Relaxed surfaces of Ge2Nb5S10 (Cmcm)

Miller indices refer to the conventional cell with roughly a = 16.8 Å, b = 5.8 Å, c = 13.5 Å. A slab's termination, or an adsorbate's site, needn't be the most stable one. Unless it was free, the lattice is the bulk crystal's, which may come from another functional.

A (011) slab (16 Ge, 40 Nb and 80 S atoms), relaxed in r2SCAN+rVV10:
136
Lattice="14.6985 0 0 0 16.7331 0 0 0 25.4174" pbc="T T F"
S 11.748 4.758 6.642
Ge 9.751 5.994 6.718
S 11.933 8.659 6.715
S 12.816 0.084 6.776
S 12.759 13.178 6.776
S 3.492 9.907 7.231
Ge 14.192 8.956 7.389
S 4.401 13.45 7.451
Ge 14 14.973 7.669
S 14.163 6.705 7.8
S 5.168 3.302 7.883
S 5.62 6.813 8.024
S 5.736 0.054 8.219
Nb 11.621 6.679 8.574
Nb 11.548 -0.001 8.696
S 9.789 1.716 8.713
Nb 11.464 3.516 8.683
Nb 11.445 9.891 8.721
Nb 11.517 13.324 8.718
S 9.764 15.053 8.711
Nb 3.869 11.592 8.82
S 9.74 11.656 8.771
S 9.609 5.047 8.919
Nb 4.048 8.343 8.924
S 9.671 8.297 8.939
Nb 3.913 1.48 9.007
Nb 4.181 5.251 9.011
Nb 4.116 15.152 9.085
Ge 6.687 2.02 9.312
S 1.977 5.029 9.902
S 1.851 11.783 9.944
S 12.651 1.746 10.026
S 1.907 8.348 9.984
S 12.642 11.633 10.05
Ge 7.674 14.978 10.045
S 12.845 15.028 9.987
S 1.973 15.13 10.017
S 1.813 1.63 10.071
S 12.628 5.008 10.136
Ge 0.066 6.702 10.157
S 12.606 8.362 10.168
S 4.904 11.751 10.977
S 4.914 8.416 11.139
S 4.883 1.71 11.198
Nb 10.396 1.696 11.183
S 4.931 4.971 11.197
Nb 10.434 11.694 11.234
Nb 10.478 15.033 11.163
Nb 10.43 5.026 11.288
Nb 10.408 8.341 11.314
S 4.926 15.064 11.297
Nb 3.003 10.073 11.438
Nb 3.083 0.032 11.546
Nb 3.024 3.323 11.472
Nb 3.095 6.69 11.508
S 8.593 10.042 11.542
Nb 3.072 13.408 11.479
S 8.587 16.724 11.462
S 8.619 3.365 11.569
S 8.606 6.668 11.616
S 8.642 13.347 11.565
Ge 13.358 1.811 12.458
Ge 6 10.176 12.544
S 11.491 0.005 12.658
S 11.505 3.347 12.749
S 0.884 3.373 12.719
S 0.927 6.687 12.688
S 11.494 10.046 12.73
S 0.881 10.056 12.658
S 0.916 13.386 12.669
S 11.537 13.36 12.699
S 11.54 6.678 12.759
S 0.93 16.728 12.76
Ge 6.421 6.557 12.873
Ge 13.762 14.922 12.96
S 3.815 10.066 13.801
S 3.802 13.368 13.849
Nb 9.349 3.325 13.938
S 3.779 3.386 13.853
S 3.828 6.691 13.875
Nb 9.326 10.043 13.909
Nb 9.397 13.41 13.946
Nb 9.338 16.701 13.871
S 3.834 0.009 13.955
Nb 9.418 6.66 13.98
S 7.495 1.669 14.12
Nb 2.013 8.392 14.104
Nb 1.991 11.707 14.129
Nb 1.987 5.039 14.183
S 7.49 11.762 14.22
Nb 2.024 15.037 14.235
S 7.538 15.023 14.219
Nb 1.943 1.7 14.254
S 7.507 8.317 14.278
S 7.517 4.982 14.44
S 14.513 8.371 15.249
Ge 12.355 10.031 15.26
S 14.492 11.725 15.281
S 10.608 15.103 15.346
S 10.448 1.603 15.4
S 14.274 1.705 15.431
Ge 4.747 1.755 15.372
S 14.477 5.1 15.367
S 10.514 8.385 15.434
S 14.469 14.987 15.391
S 10.57 4.95 15.473
S 10.444 11.704 15.515
Ge 5.734 14.713 16.105
Nb 8.305 1.581 16.333
Nb 8.24 11.483 16.406
Nb 8.508 15.253 16.411
S 2.75 8.436 16.478
Nb 8.373 8.39 16.493
S 2.812 11.686 16.498
S 2.681 5.077 16.646
Nb 8.552 5.141 16.597
Nb 0.873 0.001 16.722
S 2.657 1.68 16.707
Nb 0.904 3.409 16.7
Nb 0.976 6.842 16.697
Nb 0.957 13.217 16.735
S 2.632 15.017 16.705
Nb 0.8 10.055 16.843
S 6.685 16.679 17.198
S 6.801 9.92 17.394
S 7.253 13.431 17.535
S 12.956 10.028 17.617
Ge 13.12 1.76 17.748
S 8.02 3.283 17.967
Ge 12.928 7.777 18.029
S 8.929 6.826 18.187
S 14.361 3.555 18.641
S 14.304 16.649 18.642
S 0.488 8.074 18.702
Ge 2.67 10.739 18.699
S 0.673 11.975 18.775
